Relaxed structures: P42/nmc HgI2(001) on I-42d CdSnAs2(110)

8 cells of HgI2(001) on 3 of CdSnAs2(110), with [010] along [1-10]; the film is strained by +2.1% and −1.7% in the plane and −0.2% along its normal. The learned potential PET-MAD placed the film on the substrate, for up to three pairs of terminations. DFT then relaxed up to 6 Å on each side of the interface, with the rest of the substrate held and the rest of the film rigid, and the same atoms of each slab alone.

The interface (66 As, 33 Cd, 32 Hg, 64 I and 33 Sn atoms), relaxed in r2SCAN+rVV10:
228
Lattice="5.0674 7.0182 0 -17.1138 7.0182 0 0 0 60.48" pbc="T T F"
As -12.329 6.305 6.675
As -4.935 6.305 6.675
As 2.459 6.305 6.675
As -0.15 2.714 6.944
As -9.87 9.732 6.944
As -2.477 9.732 6.944
Sn -0.424 0.182 7.534
Cd -5.175 3.846 7.53
Cd 2.219 3.846 7.53
Sn -10.144 7.2 7.534
Sn -2.75 7.2 7.534
Cd -7.501 10.865 7.53
Cd -13.326 6.981 9.063
Cd -5.932 6.981 9.063
Cd 1.462 6.981 9.063
Sn -8.587 3.55 9.193
Sn -1.194 3.55 9.193
As -8.466 6.177 9.225
As -1.072 6.177 9.225
Sn -10.914 10.568 9.193
As -10.792 13.195 9.225
As -3.648 2.615 9.265
As -13.368 9.633 9.265
As -5.974 9.633 9.265
Cd -0.014 0.013 11.411
As 0.027 2.658 11.363
Sn -4.882 3.5 11.392
Sn 2.511 3.5 11.392
As -12.229 6.132 11.365
As -4.835 6.132 11.365
As 2.559 6.132 11.365
Cd -9.734 7.031 11.411
Cd -2.34 7.031 11.411
As -9.693 9.677 11.363
As -2.299 9.677 11.363
Sn -7.209 10.518 11.392
As -3.656 2.616 13.523
Cd -8.557 3.509 13.543
Cd -1.163 3.509 13.543
Sn -13.417 7.018 13.543
Sn -6.023 7.018 13.543
Sn 1.371 7.018 13.543
As -13.376 9.634 13.523
As -5.983 9.634 13.523
Cd -10.883 10.527 13.543
As -8.494 6.157 13.562
As -1.1 6.157 13.562
As -10.82 13.175 13.562
Sn 0 0 15.707
As 0.041 2.616 15.726
Cd -4.86 3.509 15.707
Cd 2.534 3.509 15.707
As -12.191 6.157 15.687
As -4.797 6.157 15.687
As 2.597 6.157 15.687
Sn -9.72 7.018 15.707
Sn -2.326 7.018 15.707
As -9.68 9.634 15.726
As -2.286 9.634 15.726
Cd -7.186 10.527 15.707
As -3.634 2.648 17.89
Sn -8.557 3.509 17.871
Sn -1.163 3.509 17.871
As -8.516 6.125 17.851
As -1.123 6.125 17.851
Cd -13.417 7.018 17.871
Cd -6.023 7.018 17.871
Cd 1.371 7.018 17.871
As -13.354 9.666 17.89
As -5.96 9.666 17.89
Sn -10.883 10.527 17.871
As -10.843 13.143 17.851
Cd 0 0 20.035
As 0.063 2.648 20.015
Sn -4.86 3.509 20.035
Sn 2.534 3.509 20.035
Cd -9.72 7.018 20.035
Cd -2.326 7.018 20.035
As -9.657 9.666 20.015
As -2.263 9.666 20.015
Sn -7.186 10.527 20.035
As -12.213 6.125 20.054
As -4.82 6.125 20.054
As 2.574 6.125 20.054
As -3.656 2.616 22.18
Cd -8.557 3.509 22.199
Cd -1.163 3.509 22.199
As -8.494 6.157 22.218
As -1.1 6.157 22.218
Sn -13.417 7.018 22.199
Sn -6.023 7.018 22.199
Sn 1.371 7.018 22.199
As -13.376 9.634 22.18
As -5.983 9.634 22.18
Cd -10.883 10.527 22.199
As -10.82 13.175 22.218
Cd -4.885 3.526 24.339
Cd 2.5 3.496 24.327
As 2.617 6.141 24.33
Sn -17.101 7.032 24.347
Cd -7.207 10.552 24.331
As 0.005 2.631 24.392
As -12.211 6.181 24.375
As -4.815 6.177 24.39
Sn -9.731 7.03 24.351
Sn -2.328 7.027 24.357
As -2.303 9.645 24.397
As -9.694 9.652 24.394
As -3.648 2.525 26.473
As -8.555 6.106 26.5
As -1.063 6.123 26.457
As -13.36 9.613 26.509
As -5.969 9.661 26.517
As -10.831 13.176 26.501
Sn -1.206 3.498 26.564
Cd 1.488 6.891 26.608
Cd -6.113 7.035 26.58
Sn -3.487 10.501 26.58
Sn -10.907 10.551 26.554
Cd -13.371 6.952 26.663
Cd -0.432 0.229 28.235
Sn 2.239 3.88 28.158
Sn -7.386 10.853 28.342
Cd -9.96 7.209 28.422
Cd -2.376 7.213 28.442
Sn -4.995 3.477 28.482
As -4.751 6.061 28.641
As -0.067 2.827 28.82
As -9.755 9.829 28.794
As -2.424 9.82 28.884
As 2.369 6.233 29.037
As -12.349 6.29 28.992
I -6.087 9.537 30.81
I -8.588 5.837 30.916
I -3.981 2.701 30.985
Hg -5.224 6.171 31.087
I -1.338 6.175 31.144
I -9.055 12.761 31.614
I -11.543 9.231 31.663
I -0.558 0.553 31.979
I 1.994 3.997 32.036
Hg -9.118 7.612 32.849
Hg -2.174 8.102 32.777
Hg -6.744 11.206 32.862
Hg -0.117 3.581 33.544
Hg 2.363 7.226 33.455
I -5.098 6.533 33.737
Hg -13.256 8.81 33.687
Hg -10.725 12.263 33.679
I -2.756 10.185 34.242
I -11.026 5.964 34.742
I -8.445 9.444 34.715
I -2.283 3.327 34.968
I 0.306 6.85 35.028
I -15.185 7.995 35.346
I -12.683 11.486 35.36
I -1.082 0.559 37.847
I -4.727 3.191 37.847
I 1.451 4.068 37.847
I -8.372 5.823 37.847
I -2.194 6.7 37.847
I -12.017 8.454 37.847
I -5.839 9.332 37.847
I -9.484 11.963 37.847
Hg 0.194 2.309 39.658
Hg -9.629 4.064 39.658
Hg -3.451 4.941 39.658
Hg 2.728 5.818 39.658
Hg -13.274 6.696 39.658
Hg -7.096 7.573 39.658
Hg -0.917 8.45 39.658
Hg -10.741 10.205 39.658
I -1.638 3.615 41.375
I -11.461 5.369 41.375
I -5.283 6.247 41.375
I 0.896 7.124 41.375
I -15.106 8.001 41.375
I -8.928 8.878 41.375
I -2.749 9.756 41.375
I -12.573 11.51 41.375
I -1.073 0.561 44.122
I -4.718 3.193 44.122
I 1.46 4.07 44.122
I -8.363 5.824 44.122
I -2.185 6.702 44.122
I -12.008 8.456 44.122
I -5.83 9.334 44.122
I -9.475 11.965 44.122
Hg -2.896 1.869 45.841
Hg -6.541 4.501 45.841
Hg -0.362 5.378 45.841
Hg -10.186 7.132 45.841
Hg -4.007 8.01 45.841
Hg -13.831 9.764 45.841
Hg -7.652 10.642 45.841
Hg -11.297 13.273 45.841
I -1.646 3.639 47.655
I -11.47 5.394 47.655
I -5.291 6.271 47.655
I 0.888 7.148 47.655
I -15.115 8.026 47.655
I -8.936 8.903 47.655
I -2.757 9.78 47.655
I -12.581 11.535 47.655
I -1.089 0.576 50.33
I -4.734 3.208 50.33
I 1.445 4.085 50.33
I -8.379 5.84 50.33
I -2.2 6.717 50.33
I -12.024 8.472 50.33
I -5.845 9.349 50.33
I -9.49 11.981 50.33
Hg 0.188 2.327 52.138
Hg -9.636 4.082 52.138
Hg -3.457 4.959 52.138
Hg 2.721 5.836 52.138
Hg -13.281 6.713 52.138
Hg -7.102 7.591 52.138
Hg -0.924 8.468 52.138
Hg -10.747 10.223 52.138
I -1.632 3.651 53.851
I -11.456 5.405 53.851
I -5.277 6.282 53.851
I 0.902 7.16 53.851
I -15.101 8.037 53.851
I -8.922 8.914 53.851
I -2.743 9.792 53.851
I -12.567 11.546 53.851

The strained slab of P42/nmc HgI2(001) alone (32 Hg and 64 I atoms), relaxed in r2SCAN+rVV10:
96
Lattice="5.0674 7.0182 0 -17.1138 7.0182 0 0 0 35.84" pbc="T T F"
I -1.025 0.496 6.821
I -4.662 3.136 6.816
I 1.511 4.003 6.82
I -8.312 5.76 6.82
I -2.125 6.649 6.818
I -11.963 8.382 6.818
I -5.78 9.27 6.818
I -9.432 11.892 6.82
Hg -2.825 1.831 8.535
Hg -6.468 4.461 8.536
Hg -0.29 5.337 8.536
Hg -10.108 7.099 8.537
Hg -3.936 7.971 8.534
Hg -13.75 9.734 8.534
Hg -7.577 10.61 8.535
Hg -11.22 13.245 8.536
I -1.576 3.594 10.345
I -11.401 5.353 10.344
I -5.226 6.229 10.343
I 0.954 7.104 10.342
I -15.044 7.989 10.342
I -8.866 8.861 10.345
I -2.69 9.736 10.343
I -12.512 11.496 10.343
I -1.026 0.527 13.02
I -4.671 3.159 13.02
I 1.507 4.036 13.02
I -8.316 5.791 13.02
I -2.138 6.668 13.02
I -11.961 8.423 13.02
I -5.783 9.3 13.02
I -9.428 11.932 13.02
Hg 0.25 2.277 14.83
Hg -9.573 4.032 14.83
Hg -3.395 4.909 14.83
Hg 2.784 5.786 14.83
Hg -13.218 6.664 14.83
Hg -7.04 7.541 14.83
Hg -0.861 8.418 14.83
Hg -10.685 10.173 14.83
I -1.582 3.583 16.547
I -11.405 5.338 16.547
I -5.227 6.215 16.547
I 0.952 7.092 16.547
I -15.05 7.969 16.547
I -8.872 8.847 16.547
I -2.693 9.724 16.547
I -12.517 11.479 16.547
I -1.017 0.529 19.294
I -4.662 3.161 19.294
I 1.517 4.038 19.294
I -8.307 5.793 19.294
I -2.129 6.67 19.294
I -11.952 8.425 19.294
I -5.774 9.302 19.294
I -9.419 11.934 19.294
Hg -2.84 1.837 21.014
Hg -6.485 4.469 21.014
Hg -0.306 5.346 21.014
Hg -10.13 7.101 21.014
Hg -3.951 7.978 21.014
Hg -13.775 9.733 21.014
Hg -7.596 10.61 21.014
Hg -11.241 13.242 21.014
I -1.59 3.608 22.827
I -11.414 5.362 22.827
I -5.235 6.239 22.827
I 0.944 7.117 22.827
I -15.059 7.994 22.827
I -8.88 8.871 22.827
I -2.701 9.749 22.827
I -12.525 11.503 22.827
I -1.033 0.544 25.502
I -4.678 3.176 25.502
I 1.501 4.053 25.502
I -8.323 5.808 25.502
I -2.144 6.685 25.502
I -11.968 8.44 25.502
I -5.789 9.317 25.502
I -9.434 11.949 25.502
Hg 0.244 2.295 27.31
Hg -9.58 4.05 27.31
Hg -3.401 4.927 27.31
Hg 2.777 5.804 27.31
Hg -13.225 6.682 27.31
Hg -7.046 7.559 27.31
Hg -0.867 8.436 27.31
Hg -10.691 10.191 27.31
I -1.576 3.619 29.023
I -11.4 5.373 29.023
I -5.221 6.251 29.023
I 0.958 7.128 29.023
I -15.045 8.005 29.023
I -8.866 8.883 29.023
I -2.687 9.76 29.023
I -12.511 11.514 29.023
